Relaxed structures from a DFT study of these cases:
- a single Rh adatom on bare WC(0001), ending in W
- a 2-atom Rh cluster on bare WC(0001), ending in W
- a 3-atom Rh cluster on bare WC(0001), ending in W
- a 4-atom Rh cluster on bare WC(0001), ending in W
- a 5-atom Rh cluster on bare WC(0001), ending in W
- a 6-atom Rh cluster on bare WC(0001), ending in W

They can include metastable forms and reference structures, such as a clean host or a free molecule. Learned potentials proposed many of the starting structures, and made any amorphous part.

A slab (C36RhW48, net moment 1.1 μB), relaxed in r2SCAN+rVV10 with the first 36 atoms held:
85
Lattice="10.0706 0 0 -5.0353 8.7213 0 0 0 27" pbc="T T F"
W 0 0 2
W 5.035 0 2
W 2.518 1.454 2
W 7.553 1.454 2
W 0 2.907 2
W 5.035 2.907 2
W -2.518 4.361 2
W 2.518 4.361 2
W 0 5.814 2
W 5.035 5.814 2
W -2.518 7.268 2
W 2.518 7.268 2
C 1.678 0 3.416
C 6.714 0 3.416
C -0.839 1.454 3.416
C 4.196 1.454 3.416
C 1.678 2.907 3.416
C 6.714 2.907 3.416
C -0.839 4.361 3.416
C 4.196 4.361 3.416
C -3.357 5.814 3.416
C 1.678 5.814 3.416
C -0.839 7.268 3.416
C 4.196 7.268 3.416
W 0 0 4.833
W 5.035 0 4.833
W 2.518 1.454 4.833
W 7.553 1.454 4.833
W 0 2.907 4.833
W 5.035 2.907 4.833
W -2.518 4.361 4.833
W 2.518 4.361 4.833
W 0 5.814 4.833
W 5.035 5.814 4.833
W -2.518 7.268 4.833
W 2.518 7.268 4.833
C 1.679 -0.001 6.253
C 6.713 0 6.252
C -0.839 1.453 6.251
C 4.197 1.455 6.251
C 1.679 2.907 6.252
C 6.714 2.908 6.253
C -0.84 4.361 6.253
C 4.197 4.361 6.253
C -3.357 5.814 6.259
C 1.677 5.814 6.251
C -0.84 7.268 6.253
C 4.197 7.267 6.253
W 5.035 0 7.665
W 2.518 1.454 7.666
W 7.553 1.454 7.665
W 0 2.908 7.665
W 5.036 2.908 7.671
W -2.517 4.36 7.673
W 2.518 4.361 7.665
W -0.001 5.814 7.671
W 5.035 5.814 7.673
W -2.517 7.269 7.673
W 2.518 7.268 7.665
W -5.035 8.72 7.671
C 1.678 0.007 9.096
C 6.713 0 9.095
C -0.836 1.447 9.101
C 4.2 1.46 9.101
C 1.679 2.907 9.095
C 6.714 2.901 9.096
C -0.834 4.358 9.096
C 4.191 4.358 9.096
C -3.357 5.814 9.131
C 1.671 5.814 9.101
C -0.834 7.271 9.096
C 4.191 7.271 9.096
W 7.555 1.449 10.45
W 0.003 2.903 10.45
W 2.513 7.268 10.45
W -0.006 0.011 10.463
W 5.038 0.004 10.451
W 2.52 1.458 10.451
W 5.029 2.897 10.463
W -2.5 4.33 10.496
W 2.513 4.361 10.45
W 0.013 5.814 10.463
W 5 5.814 10.496
W -2.5 7.299 10.496
Rh -3.356 5.816 12.317

A slab (C36RhW48), relaxed in RPBE with the first 36 atoms held:
85
Lattice="10.0706 0 0 -5.0353 8.7213 0 0 0 27" pbc="T T F"
W 0 0 2
W 5.035 0 2
W 2.518 1.454 2
W 7.553 1.454 2
W 0 2.907 2
W 5.035 2.907 2
W -2.518 4.361 2
W 2.518 4.361 2
W 0 5.814 2
W 5.035 5.814 2
W -2.518 7.268 2
W 2.518 7.268 2
C 1.678 0 3.416
C 6.714 0 3.416
C -0.839 1.454 3.416
C 4.196 1.454 3.416
C 1.678 2.907 3.416
C 6.714 2.907 3.416
C -0.839 4.361 3.416
C 4.196 4.361 3.416
C -3.357 5.814 3.416
C 1.678 5.814 3.416
C -0.839 7.268 3.416
C 4.196 7.268 3.416
W 0 0 4.833
W 5.035 0 4.833
W 2.518 1.454 4.833
W 7.553 1.454 4.833
W 0 2.907 4.833
W 5.035 2.907 4.833
W -2.518 4.361 4.833
W 2.518 4.361 4.833
W 0 5.814 4.833
W 5.035 5.814 4.833
W -2.518 7.268 4.833
W 2.518 7.268 4.833
C 1.679 -0.001 6.272
C 6.714 0 6.271
C -0.839 1.453 6.271
C 4.196 1.454 6.271
C 1.679 2.907 6.271
C 6.714 2.908 6.272
C -0.84 4.361 6.272
C 4.197 4.361 6.272
C -3.357 5.814 6.277
C 1.678 5.814 6.27
C -0.84 7.268 6.272
C 4.197 7.267 6.272
W 5.035 0 7.7
W 2.517 1.454 7.7
W 7.553 1.454 7.7
W 0 2.908 7.7
W 5.036 2.908 7.705
W -2.518 4.36 7.708
W 2.518 4.361 7.7
W -0.001 5.814 7.705
W 5.035 5.814 7.708
W -2.518 7.268 7.708
W 2.518 7.268 7.7
W -5.035 8.72 7.705
C 1.679 0.004 9.149
C 6.714 0 9.148
C 1.679 2.907 9.148
C 6.715 2.904 9.149
C -0.837 4.358 9.149
C 4.192 4.36 9.149
C -0.837 7.271 9.149
C 4.192 7.269 9.149
C -0.836 1.448 9.153
C 4.199 1.459 9.153
C -3.357 5.814 9.183
C 1.672 5.814 9.153
W -0.007 0.012 10.528
W 5.037 0.003 10.516
W 2.519 1.457 10.516
W 7.554 1.451 10.516
W 0.002 2.905 10.516
W 5.029 2.896 10.528
W 2.514 4.361 10.516
W 0.014 5.814 10.528
W 2.514 7.268 10.516
W -2.502 4.334 10.566
W 5.004 5.814 10.567
W -2.502 7.295 10.566
Rh -3.357 5.815 12.437

A slab (C36RhW48), relaxed in PBEsol with the first 36 atoms held:
85
Lattice="10.0706 0 0 -5.0353 8.7213 0 0 0 27" pbc="T T F"
W 0 0 2
W 5.035 0 2
W 2.518 1.454 2
W 7.553 1.454 2
W 0 2.907 2
W 5.035 2.907 2
W -2.518 4.361 2
W 2.518 4.361 2
W 0 5.814 2
W 5.035 5.814 2
W -2.518 7.268 2
W 2.518 7.268 2
C 1.678 0 3.416
C 6.714 0 3.416
C -0.839 1.454 3.416
C 4.196 1.454 3.416
C 1.678 2.907 3.416
C 6.714 2.907 3.416
C -0.839 4.361 3.416
C 4.196 4.361 3.416
C -3.357 5.814 3.416
C 1.678 5.814 3.416
C -0.839 7.268 3.416
C 4.196 7.268 3.416
W 0 0 4.833
W 5.035 0 4.833
W 2.518 1.454 4.833
W 7.553 1.454 4.833
W 0 2.907 4.833
W 5.035 2.907 4.833
W -2.518 4.361 4.833
W 2.518 4.361 4.833
W 0 5.814 4.833
W 5.035 5.814 4.833
W -2.518 7.268 4.833
W 2.518 7.268 4.833
C 1.678 0 6.247
C 6.714 0 6.247
C -0.839 1.453 6.247
C 4.197 1.454 6.247
C 1.679 2.907 6.247
C 6.714 2.908 6.247
C -0.84 4.361 6.247
C 4.197 4.361 6.248
C 1.678 5.814 6.247
C -0.84 7.268 6.247
C 4.197 7.268 6.248
C -3.357 5.814 6.253
W 0 -0.001 7.662
W 5.036 -0.001 7.657
W 2.517 1.454 7.657
W 7.552 1.454 7.657
W 0.001 2.908 7.657
W 5.036 2.908 7.662
W -2.517 4.36 7.663
W 2.518 4.36 7.657
W -0.001 5.814 7.662
W 5.035 5.814 7.663
W -2.517 7.268 7.663
W 2.518 7.269 7.657
C 1.68 0.004 9.084
C 6.714 0 9.084
C -0.837 1.449 9.089
C 4.199 1.458 9.088
C 1.678 2.907 9.084
C 6.715 2.903 9.084
C -0.837 4.357 9.085
C 4.192 4.36 9.085
C -3.357 5.814 9.115
C 1.673 5.814 9.089
C -0.837 7.271 9.084
C 4.191 7.268 9.085
W -0.007 0.012 10.441
W 5.037 0.003 10.43
W 2.519 1.457 10.43
W 7.555 1.45 10.431
W 0.002 2.904 10.431
W 5.029 2.896 10.441
W 2.514 4.361 10.431
W 0.013 5.814 10.441
W 2.514 7.268 10.431
W -2.501 4.332 10.477
W 5.002 5.814 10.477
W -2.501 7.297 10.477
Rh -3.356 5.815 12.292

A slab (C36Rh2W48, net moment 1.1 μB), relaxed in r2SCAN+rVV10 with the first 36 atoms held:
86
Lattice="10.0706 0 0 -5.0353 8.7213 0 0 0 27" pbc="T T F"
W 0 0 2
W 5.035 0 2
W 2.518 1.454 2
W 7.553 1.454 2
W 0 2.907 2
W 5.035 2.907 2
W -2.518 4.361 2
W 2.518 4.361 2
W 0 5.814 2
W 5.035 5.814 2
W -2.518 7.268 2
W 2.518 7.268 2
C 1.678 0 3.416
C 6.714 0 3.416
C -0.839 1.454 3.416
C 4.196 1.454 3.416
C 1.678 2.907 3.416
C 6.714 2.907 3.416
C -0.839 4.361 3.416
C 4.196 4.361 3.416
C -3.357 5.814 3.416
C 1.678 5.814 3.416
C -0.839 7.268 3.416
C 4.196 7.268 3.416
W 0 0 4.833
W 5.035 0 4.833
W 2.518 1.454 4.833
W 7.553 1.454 4.833
W 0 2.907 4.833
W 5.035 2.907 4.833
W -2.518 4.361 4.833
W 2.518 4.361 4.833
W 0 5.814 4.833
W 5.035 5.814 4.833
W -2.518 7.268 4.833
W 2.518 7.268 4.833
C 4.198 4.36 6.25
C 1.677 5.816 6.249
C 1.678 0 6.257
C 6.713 0.002 6.252
C -0.839 1.453 6.257
C 4.196 1.453 6.251
C 1.678 2.907 6.251
C 6.716 2.906 6.253
C -0.839 4.361 6.251
C -3.355 5.814 6.252
C -0.841 7.269 6.252
C 4.196 7.268 6.251
W 5.034 0 7.67
W 2.518 1.456 7.672
W 7.553 1.452 7.672
W 0.001 2.909 7.672
W 5.04 2.905 7.662
W -2.517 4.36 7.67
W 2.518 4.362 7.659
W -0.004 5.817 7.662
W 5.035 5.812 7.665
W -2.519 7.267 7.672
W 2.516 7.267 7.664
W 5.034 8.72 7.674
C 4.199 1.458 9.092
C 9.228 1.454 9.119
C 1.685 2.918 9.081
C 6.717 2.904 9.097
C -0.837 4.365 9.092
C 4.2 4.36 9.089
C 1.676 5.817 9.089
C 6.717 5.801 9.098
C -0.843 7.269 9.097
C 4.186 7.25 9.084
C -3.355 8.719 9.119
C 1.665 8.717 9.097
W 5.044 2.913 10.444
W 2.522 4.369 10.437
W 0 5.825 10.443
W 5.034 5.79 10.447
W 2.498 7.255 10.447
W 5.037 0.008 10.467
W 7.535 1.439 10.493
W 2.553 1.496 10.496
W 0.019 2.959 10.496
W -2.512 4.366 10.467
W -2.522 7.245 10.493
W 5.008 8.674 10.493
Rh 1.714 0.092 12.338
Rh -0.777 1.53 12.338

A slab (C36Rh2W48), relaxed in RPBE with the first 36 atoms held:
86
Lattice="10.0706 0 0 -5.0353 8.7213 0 0 0 27" pbc="T T F"
W 0 0 2
W 5.035 0 2
W 2.518 1.454 2
W 7.553 1.454 2
W 0 2.907 2
W 5.035 2.907 2
W -2.518 4.361 2
W 2.518 4.361 2
W 0 5.814 2
W 5.035 5.814 2
W -2.518 7.268 2
W 2.518 7.268 2
C 1.678 0 3.416
C 6.714 0 3.416
C -0.839 1.454 3.416
C 4.196 1.454 3.416
C 1.678 2.907 3.416
C 6.714 2.907 3.416
C -0.839 4.361 3.416
C 4.196 4.361 3.416
C -3.357 5.814 3.416
C 1.678 5.814 3.416
C -0.839 7.268 3.416
C 4.196 7.268 3.416
W 0 0 4.833
W 5.035 0 4.833
W 2.518 1.454 4.833
W 7.553 1.454 4.833
W 0 2.907 4.833
W 5.035 2.907 4.833
W -2.518 4.361 4.833
W 2.518 4.361 4.833
W 0 5.814 4.833
W 5.035 5.814 4.833
W -2.518 7.268 4.833
W 2.518 7.268 4.833
C 1.677 0 6.276
C 6.713 0.002 6.271
C -0.839 1.453 6.276
C 4.196 1.454 6.271
C 1.678 2.907 6.27
C 6.716 2.906 6.271
C -0.839 4.361 6.27
C 4.197 4.36 6.269
C -3.355 5.814 6.271
C 1.678 5.815 6.268
C -0.841 7.269 6.271
C 4.197 7.269 6.271
W 5.034 0 7.704
W 2.518 1.456 7.708
W 7.553 1.452 7.707
W 0.001 2.909 7.708
W 5.039 2.906 7.697
W -2.517 4.36 7.704
W 2.518 4.362 7.695
W -0.003 5.817 7.697
W 5.036 5.813 7.7
W -2.519 7.267 7.707
W 2.516 7.268 7.7
W 5.035 8.72 7.712
C 4.198 1.457 9.146
C 1.684 2.916 9.135
C 6.715 2.905 9.148
C -0.837 4.364 9.146
C 4.199 4.361 9.143
C 1.677 5.817 9.143
C 6.716 5.801 9.15
C -0.842 7.268 9.148
C 4.188 7.254 9.14
C 1.666 8.717 9.15
C 9.228 1.454 9.174
C -3.355 8.719 9.174
W 5.037 0.006 10.532
W 5.042 2.912 10.51
W -2.514 4.365 10.532
W 2.522 4.368 10.505
W 0.001 5.823 10.51
W 5.034 5.792 10.515
W 2.499 7.255 10.515
W 7.531 1.442 10.559
W 2.549 1.49 10.565
W 0.016 2.952 10.565
W -2.517 7.243 10.559
W 5.012 8.681 10.569
Rh 1.733 0.076 12.46
Rh -0.801 1.539 12.46

A slab (C36Rh2W48), relaxed in PBEsol with the first 36 atoms held:
86
Lattice="10.0706 0 0 -5.0353 8.7213 0 0 0 27" pbc="T T F"
W 0 0 2
W 5.035 0 2
W 2.518 1.454 2
W 7.553 1.454 2
W 0 2.907 2
W 5.035 2.907 2
W -2.518 4.361 2
W 2.518 4.361 2
W 0 5.814 2
W 5.035 5.814 2
W -2.518 7.268 2
W 2.518 7.268 2
C 1.678 0 3.416
C 6.714 0 3.416
C -0.839 1.454 3.416
C 4.196 1.454 3.416
C 1.678 2.907 3.416
C 6.714 2.907 3.416
C -0.839 4.361 3.416
C 4.196 4.361 3.416
C -3.357 5.814 3.416
C 1.678 5.814 3.416
C -0.839 7.268 3.416
C 4.196 7.268 3.416
W 0 0 4.833
W 5.035 0 4.833
W 2.518 1.454 4.833
W 7.553 1.454 4.833
W 0 2.907 4.833
W 5.035 2.907 4.833
W -2.518 4.361 4.833
W 2.518 4.361 4.833
W 0 5.814 4.833
W 5.035 5.814 4.833
W -2.518 7.268 4.833
W 2.518 7.268 4.833
C 6.713 0.001 6.247
C 4.196 1.453 6.246
C 1.678 2.907 6.246
C 6.716 2.907 6.247
C -0.84 4.361 6.246
C 4.197 4.36 6.245
C -3.356 5.814 6.247
C 1.678 5.815 6.244
C -0.841 7.269 6.247
C 4.196 7.268 6.246
C 1.678 0 6.251
C -0.839 1.453 6.251
W 5.034 0 7.662
W 2.519 1.456 7.663
W 7.552 1.453 7.663
W 0.001 2.909 7.663
W 5.039 2.906 7.655
W -2.517 4.36 7.662
W 2.518 4.362 7.652
W -0.003 5.817 7.655
W 5.035 5.812 7.657
W -2.518 7.267 7.663
W 2.516 7.267 7.657
W 5.034 8.72 7.664
C 4.198 1.458 9.081
C 9.228 1.454 9.103
C 1.684 2.917 9.071
C 6.715 2.905 9.085
C -0.837 4.365 9.081
C 4.199 4.361 9.079
C 1.677 5.817 9.079
C 6.717 5.803 9.086
C -0.842 7.268 9.084
C 4.187 7.252 9.074
C -3.355 8.718 9.103
C 1.667 8.719 9.086
W 5.037 0.006 10.447
W 5.043 2.913 10.425
W -2.513 4.365 10.447
W 2.522 4.368 10.42
W 0.001 5.823 10.425
W 5.034 5.79 10.43
W 2.497 7.255 10.43
W 7.534 1.443 10.474
W 2.55 1.491 10.477
W 0.016 2.954 10.477
W -2.518 7.246 10.474
W 5.01 8.677 10.473
Rh 1.706 0.083 12.312
Rh -0.781 1.519 12.312

A slab (C36Rh3W48), relaxed in r2SCAN+rVV10 with the first 36 atoms held:
87
Lattice="10.0706 0 0 -5.0353 8.7213 0 0 0 27" pbc="T T F"
W 0 0 2
W 5.035 0 2
W 2.518 1.454 2
W 7.553 1.454 2
W 0 2.907 2
W 5.035 2.907 2
W -2.518 4.361 2
W 2.518 4.361 2
W 0 5.814 2
W 5.035 5.814 2
W -2.518 7.268 2
W 2.518 7.268 2
C 1.678 0 3.416
C 6.714 0 3.416
C -0.839 1.454 3.416
C 4.196 1.454 3.416
C 1.678 2.907 3.416
C 6.714 2.907 3.416
C -0.839 4.361 3.416
C 4.196 4.361 3.416
C -3.357 5.814 3.416
C 1.678 5.814 3.416
C -0.839 7.268 3.416
C 4.196 7.268 3.416
W 0 0 4.833
W 5.035 0 4.833
W 2.518 1.454 4.833
W 7.553 1.454 4.833
W 0 2.907 4.833
W 5.035 2.907 4.833
W -2.518 4.361 4.833
W 2.518 4.361 4.833
W 0 5.814 4.833
W 5.035 5.814 4.833
W -2.518 7.268 4.833
W 2.518 7.268 4.833
C -0.84 1.453 6.248
C 1.679 2.906 6.25
C -0.84 4.361 6.25
C 1.681 -0.001 6.25
C 6.714 0 6.251
C 4.197 1.455 6.252
C 6.712 2.909 6.25
C 4.195 4.362 6.256
C -3.357 5.816 6.252
C 1.679 5.815 6.255
C -0.838 7.268 6.256
C 4.196 7.268 6.251
W 0.002 0 7.66
W 5.037 0.002 7.671
W 2.518 1.451 7.668
W 7.551 1.456 7.66
W -0.003 2.903 7.659
W 5.032 2.909 7.669
W 2.516 4.36 7.67
W 7.55 4.36 7.668
W 0 5.813 7.67
W 5.036 5.816 7.671
W -2.514 7.266 7.669
W 2.519 7.27 7.677
C 6.723 0.006 9.085
C 4.196 1.456 9.091
C 9.229 1.45 9.085
C 1.669 2.884 9.082
C 6.708 2.91 9.096
C -0.855 4.341 9.082
C 4.192 4.36 9.112
C -3.355 5.815 9.09
C 1.675 5.809 9.112
C -0.838 7.264 9.112
C 4.196 7.279 9.085
C -3.352 8.718 9.096
W 0.011 0.008 10.435
W 7.554 1.467 10.435
W -0.015 2.882 10.436
W 5.062 0.045 10.494
W 2.519 1.442 10.46
W 5.023 2.91 10.486
W 2.478 4.314 10.489
W 7.542 4.356 10.46
W -0.021 5.757 10.489
W 5.061 5.86 10.494
W -2.509 7.259 10.486
W 2.546 7.318 10.509
Rh 4.182 4.532 12.351
Rh 1.712 5.873 12.364
Rh -0.684 7.341 12.351

A slab (C36Rh3W48, net moment 3.2 μB), relaxed in r2SCAN+rVV10 with the first 36 atoms held:
87
Lattice="10.0706 0 0 -5.0353 8.7213 0 0 0 27" pbc="T T F"
W 0 0 2
W 5.035 0 2
W 2.518 1.454 2
W 7.553 1.454 2
W 0 2.907 2
W 5.035 2.907 2
W -2.518 4.361 2
W 2.518 4.361 2
W 0 5.814 2
W 5.035 5.814 2
W -2.518 7.268 2
W 2.518 7.268 2
C 1.678 0 3.416
C 6.714 0 3.416
C -0.839 1.454 3.416
C 4.196 1.454 3.416
C 1.678 2.907 3.416
C 6.714 2.907 3.416
C -0.839 4.361 3.416
C 4.196 4.361 3.416
C -3.357 5.814 3.416
C 1.678 5.814 3.416
C -0.839 7.268 3.416
C 4.196 7.268 3.416
W 0 0 4.833
W 5.035 0 4.833
W 2.518 1.454 4.833
W 7.553 1.454 4.833
W 0 2.907 4.833
W 5.035 2.907 4.833
W -2.518 4.361 4.833
W 2.518 4.361 4.833
W 0 5.814 4.833
W 5.035 5.814 4.833
W -2.518 7.268 4.833
W 2.518 7.268 4.833
C 1.679 0.001 6.251
C 6.713 0.001 6.256
C -0.839 1.454 6.251
C 4.197 1.454 6.256
C 1.679 2.906 6.251
C 6.713 2.907 6.256
C -0.84 4.361 6.251
C 4.196 4.361 6.251
C -3.357 5.813 6.251
C 1.679 5.815 6.251
C -0.839 7.268 6.251
C 4.195 7.268 6.251
W 0.003 0 7.664
W 2.517 1.454 7.669
W 7.554 1.454 7.676
W 0.003 2.907 7.664
W 5.034 2.909 7.676
W -2.518 4.361 7.669
W 2.516 4.364 7.664
W -0.002 5.811 7.664
W 5.033 5.817 7.664
W -2.519 7.265 7.664
W 2.518 7.268 7.669
W -0.001 8.72 7.676
C -0.821 1.454 9.083
C 4.189 1.454 9.112
C 1.676 2.911 9.094
C 6.717 2.913 9.112
C -0.835 4.361 9.094
C 4.187 4.376 9.083
C -3.359 5.818 9.094
C 1.676 5.81 9.094
C -0.848 7.252 9.083
C 4.2 7.268 9.094
C -3.359 8.717 9.094
C 1.682 8.715 9.112
W 2.501 1.454 10.478
W 7.622 1.454 10.503
W 0.017 2.91 10.45
W 5.001 2.967 10.502
W -2.509 4.376 10.478
W 2.506 4.373 10.451
W -0.006 5.798 10.451
W 5.029 5.83 10.451
W -2.529 7.255 10.45
W 2.526 7.253 10.478
W -5.018 8.718 10.451
W -0.035 8.662 10.503
Rh 6.673 0.07 12.396
Rh 4.277 1.449 12.398
Rh 6.672 2.834 12.397

A slab (C36Rh3W48), relaxed in RPBE with the first 36 atoms held:
87
Lattice="10.0706 0 0 -5.0353 8.7213 0 0 0 27" pbc="T T F"
W 0 0 2
W 5.035 0 2
W 2.518 1.454 2
W 7.553 1.454 2
W 0 2.907 2
W 5.035 2.907 2
W -2.518 4.361 2
W 2.518 4.361 2
W 0 5.814 2
W 5.035 5.814 2
W -2.518 7.268 2
W 2.518 7.268 2
C 1.678 0 3.416
C 6.714 0 3.416
C -0.839 1.454 3.416
C 4.196 1.454 3.416
C 1.678 2.907 3.416
C 6.714 2.907 3.416
C -0.839 4.361 3.416
C 4.196 4.361 3.416
C -3.357 5.814 3.416
C 1.678 5.814 3.416
C -0.839 7.268 3.416
C 4.196 7.268 3.416
W 0 0 4.833
W 5.035 0 4.833
W 2.518 1.454 4.833
W 7.553 1.454 4.833
W 0 2.907 4.833
W 5.035 2.907 4.833
W -2.518 4.361 4.833
W 2.518 4.361 4.833
W 0 5.814 4.833
W 5.035 5.814 4.833
W -2.518 7.268 4.833
W 2.518 7.268 4.833
C 1.68 0 6.269
C 6.714 -0.001 6.269
C -0.84 1.453 6.267
C 4.197 1.454 6.27
C 1.68 2.907 6.269
C 6.712 2.909 6.269
C -0.84 4.362 6.269
C 4.195 4.362 6.275
C -3.357 5.816 6.27
C 1.679 5.815 6.274
C -0.838 7.267 6.275
C 4.195 7.268 6.269
W 0.002 0 7.694
W 5.036 0.002 7.707
W 2.518 1.452 7.703
W 7.552 1.455 7.694
W -0.002 2.904 7.695
W 5.032 2.908 7.703
W 2.517 4.36 7.707
W 7.551 4.361 7.703
W 0 5.813 7.707
W 5.036 5.816 7.707
W -2.515 7.266 7.703
W 2.519 7.269 7.711
C 6.722 0.002 9.137
C 4.197 1.454 9.142
C 9.23 1.452 9.136
C 1.672 2.889 9.137
C 6.709 2.909 9.146
C -0.852 4.346 9.137
C -3.357 5.815 9.142
C 4.194 7.276 9.137
C -3.353 8.718 9.146
C 4.193 4.36 9.166
C 1.676 5.81 9.168
C -0.839 7.265 9.166
W 0.007 0.006 10.5
W 2.515 1.443 10.524
W 7.554 1.463 10.5
W -0.013 2.884 10.503
W 7.545 4.353 10.524
W 5.057 0.041 10.563
W 5.031 2.902 10.552
W 2.485 4.318 10.564
W -0.021 5.765 10.564
W 5.06 5.854 10.563
W -2.52 7.261 10.552
W 2.543 7.312 10.576
Rh 4.215 4.502 12.468
Rh 1.71 5.87 12.484
Rh -0.726 7.355 12.468

A slab (C36Rh3W48), relaxed in PBEsol with the first 36 atoms held:
87
Lattice="10.0706 0 0 -5.0353 8.7213 0 0 0 27" pbc="T T F"
W 0 0 2
W 5.035 0 2
W 2.518 1.454 2
W 7.553 1.454 2
W 0 2.907 2
W 5.035 2.907 2
W -2.518 4.361 2
W 2.518 4.361 2
W 0 5.814 2
W 5.035 5.814 2
W -2.518 7.268 2
W 2.518 7.268 2
C 1.678 0 3.416
C 6.714 0 3.416
C -0.839 1.454 3.416
C 4.196 1.454 3.416
C 1.678 2.907 3.416
C 6.714 2.907 3.416
C -0.839 4.361 3.416
C 4.196 4.361 3.416
C -3.357 5.814 3.416
C 1.678 5.814 3.416
C -0.839 7.268 3.416
C 4.196 7.268 3.416
W 0 0 4.833
W 5.035 0 4.833
W 2.518 1.454 4.833
W 7.553 1.454 4.833
W 0 2.907 4.833
W 5.035 2.907 4.833
W -2.518 4.361 4.833
W 2.518 4.361 4.833
W 0 5.814 4.833
W 5.035 5.814 4.833
W -2.518 7.268 4.833
W 2.518 7.268 4.833
C 1.681 -0.001 6.245
C 6.714 0 6.245
C -0.84 1.453 6.243
C 4.197 1.455 6.246
C 1.679 2.906 6.245
C 6.712 2.909 6.245
C -0.841 4.361 6.244
C -3.357 5.816 6.246
C 1.679 5.815 6.249
C 4.196 7.268 6.245
C 4.196 4.362 6.251
C -0.838 7.268 6.25
W 0.002 0 7.652
W 5.036 0.003 7.663
W 2.518 1.451 7.66
W 7.551 1.456 7.652
W -0.003 2.902 7.652
W 5.032 2.909 7.661
W 2.517 4.359 7.661
W 7.55 4.36 7.66
W -0.001 5.813 7.661
W 5.037 5.817 7.663
W -2.515 7.266 7.661
W 2.519 7.27 7.667
C 6.723 0.004 9.073
C 9.229 1.45 9.073
C 4.196 1.456 9.08
C 1.669 2.884 9.071
C 6.708 2.91 9.084
C -0.855 4.341 9.071
C 4.193 4.359 9.097
C -3.354 5.816 9.08
C 1.676 5.81 9.095
C -0.839 7.265 9.097
C 4.195 7.278 9.073
C -3.352 8.717 9.084
W 0.01 0.006 10.417
W 2.517 1.442 10.441
W 7.553 1.465 10.417
W -0.015 2.882 10.419
W 7.543 4.354 10.441
W 5.059 0.042 10.475
W 5.027 2.91 10.47
W 2.48 4.318 10.469
W -0.018 5.76 10.468
W 5.059 5.856 10.475
W -2.512 7.262 10.47
W 2.544 7.314 10.488
Rh 4.175 4.525 12.323
Rh 1.709 5.868 12.338
Rh -0.686 7.332 12.323

A slab (C36Rh4W48), relaxed in r2SCAN+rVV10 with the first 36 atoms held:
88
Lattice="10.0706 0 0 -5.0353 8.7213 0 0 0 27" pbc="T T F"
W 0 0 2
W 5.035 0 2
W 2.518 1.454 2
W 7.553 1.454 2
W 0 2.907 2
W 5.035 2.907 2
W -2.518 4.361 2
W 2.518 4.361 2
W 0 5.814 2
W 5.035 5.814 2
W -2.518 7.268 2
W 2.518 7.268 2
C 1.678 0 3.416
C 6.714 0 3.416
C -0.839 1.454 3.416
C 4.196 1.454 3.416
C 1.678 2.907 3.416
C 6.714 2.907 3.416
C -0.839 4.361 3.416
C 4.196 4.361 3.416
C -3.357 5.814 3.416
C 1.678 5.814 3.416
C -0.839 7.268 3.416
C 4.196 7.268 3.416
W 0 0 4.833
W 5.035 0 4.833
W 2.518 1.454 4.833
W 7.553 1.454 4.833
W 0 2.907 4.833
W 5.035 2.907 4.833
W -2.518 4.361 4.833
W 2.518 4.361 4.833
W 0 5.814 4.833
W 5.035 5.814 4.833
W -2.518 7.268 4.833
W 2.518 7.268 4.833
C 6.715 0 6.249
C 4.197 1.454 6.248
C 9.229 1.454 6.248
C 1.679 2.907 6.247
C -0.84 4.361 6.248
C -3.358 5.816 6.25
C 4.196 7.267 6.249
C -3.356 8.72 6.248
C 6.713 2.909 6.254
C 4.196 4.362 6.254
C 1.68 5.815 6.254
C -0.838 7.268 6.254
W 0 0 7.657
W 5.036 0 7.671
W 2.516 1.449 7.662
W 7.551 1.454 7.666
W -0.003 2.903 7.662
W 5.031 2.909 7.668
W -2.518 4.362 7.671
W 2.517 4.36 7.669
W 0.003 5.811 7.668
W 5.037 5.816 7.676
W -2.517 7.266 7.666
W 2.518 7.27 7.676
C 6.72 0 9.083
C 4.184 1.442 9.074
C 9.227 1.45 9.087
C 1.663 2.881 9.08
C 6.708 2.907 9.11
C -0.844 4.345 9.074
C 4.189 4.357 9.107
C -3.36 5.819 9.083
C 1.679 5.806 9.107
C -0.837 7.263 9.11
C 4.2 7.275 9.081
C -3.358 8.716 9.087
W 0.005 0.009 10.429
W 2.504 1.439 10.445
W -0.006 2.888 10.445
W 5.05 0.029 10.488
W 7.545 1.456 10.48
W 4.994 2.877 10.488
W 2.485 4.304 10.487
W -2.5 4.388 10.488
W -0.006 5.764 10.488
W 5.053 5.864 10.507
W -2.512 7.262 10.48
W 2.552 7.308 10.507
Rh 6.692 3.035 12.352
Rh 4.214 4.475 12.358
Rh 1.769 5.888 12.358
Rh -0.717 7.313 12.352
